Relaxed surfaces of HfGeNi (F-43m)

Miller indices refer to the conventional cell with roughly a = 5.8 Å. A slab's termination, or an adsorbate's site, needn't be the most stable one. Unless it was free, the lattice is the bulk crystal's, which may come from another functional.

A (111) slab (5 Ge, 5 Hf and 5 Ni atoms), relaxed in r2SCAN+rVV10 with the first 5 atoms held:
15
Lattice="4.1018 0 0 -2.0509 3.5522 0 0 0 30.0708" pbc="T T F"
Hf 0 2.368 12.524
Ge 0 0 14.198
Ni 0 2.368 15.035
Hf 2.051 1.184 15.873
Ge 0 2.368 17.547
Ge 0 2.368 7.778
Ni 2.051 1.184 8.32
Hf 0 0 9.161
Ge 2.051 1.184 10.864
Ni 0 0 11.692
Ni 2.051 1.184 18.385
Hf 0 0 19.23
Ge 2.051 1.184 20.899
Ni 0 0 21.779
Hf 0 2.368 22.533

A (100) slab (10 Ge, 10 Hf and 10 Ni atoms), relaxed in r2SCAN+rVV10:
30
Lattice="5.8008 0 0 0 5.8008 0 0 0 29.5019" pbc="T T F"
Ni 1.45 4.351 7.735
Ge 0.01 2.911 8.904
Ge 2.89 5.79 8.904
Hf 5.704 0.097 8.978
Hf 2.998 2.803 8.978
Ni 1.45 1.45 10.424
Ni 4.351 4.351 10.424
Ge 5.797 0.004 11.85
Ge 2.904 2.896 11.85
Hf 0.002 2.903 11.852
Hf 2.898 5.799 11.852
Ni 4.351 1.45 13.296
Ni 1.45 4.351 13.298
Hf 0.001 0 14.751
Ge 2.901 0 14.751
Hf 2.9 2.9 14.751
Ge 5.8 2.9 14.751
Ni 1.45 1.45 16.204
Ni 4.351 4.351 16.206
Hf 2.898 0.002 17.65
Hf 0.002 2.898 17.65
Ge 2.904 2.904 17.652
Ge 5.797 5.797 17.652
Ni 4.351 1.45 19.078
Ni 1.45 4.351 19.078
Hf 2.998 2.998 20.523
Hf 5.704 5.703 20.523
Ge 2.89 0.01 20.598
Ge 0.01 2.89 20.598
Ni 1.45 1.45 21.767

A (110) slab (8 Ge, 8 Hf and 8 Ni atoms), relaxed in r2SCAN+rVV10:
24
Lattice="4.1018 0 0 0 5.8008 0 0 0 29.3562" pbc="T T F"
Ge 0 2.774 7.547
Hf 0 5.721 7.491
Ni 2.051 1.414 7.585
Ge 2.051 0.012 9.534
Ni 0 4.406 9.546
Hf 2.051 2.925 9.551
Hf 0 0.031 11.597
Ni 2.051 1.468 11.603
Ge 0 2.926 11.608
Ge 2.051 0.024 13.653
Hf 2.051 2.925 13.654
Ni 0 4.378 13.652
Hf 0 0.025 15.702
Ni 2.051 1.478 15.704
Ge 0 2.924 15.703
Ge 2.051 0.026 17.748
Hf 2.051 2.932 17.759
Ni 0 4.368 17.754
Hf 0 0.024 19.805
Ni 2.051 1.506 19.81
Ge 0 2.912 19.822
Ni 0 4.315 21.771
Ge 2.051 5.674 21.809
Hf 2.051 2.82 21.865

A (331) slab (10 Ge, 10 Hf and 10 Ni atoms), relaxed in r2SCAN+rVV10 with the first 12 atoms held:
30
Lattice="4.1018 0 0 2.0509 8.9396 0 0 0 27.6425" pbc="T T F"
Ge 4.102 3.764 11.492
Ni 2.051 2.353 11.825
Hf 4.102 0.941 12.158
Ge 2.051 7.058 12.823
Ni 4.102 5.646 13.156
Hf 2.051 4.235 13.489
Ge 2.051 1.412 14.154
Ni 0 0 14.487
Hf 4.102 7.528 14.819
Ge 4.102 4.705 15.485
Ni 2.051 3.294 15.817
Hf 4.102 1.882 16.15
Ge 4.102 2.527 7.768
Ni 2.051 1.32 7.971
Hf 2.051 8.74 8.201
Ge 2.051 6.03 8.867
Ni 4.102 4.695 9.092
Hf 2.051 3.308 9.473
Ge 2.051 0.434 10.178
Ni 2.051 7.997 10.509
Hf 4.102 6.564 10.807
Ge 2.051 8.019 16.841
Ni 4.102 6.631 17.152
Hf 2.051 5.19 17.455
Ge 2.051 2.302 18.14
Ni 4.102 0.911 18.514
Hf 4.102 8.396 18.893
Ge 4.102 5.532 19.452
Ni 2.051 4.175 19.702
Hf 4.102 2.803 20.063
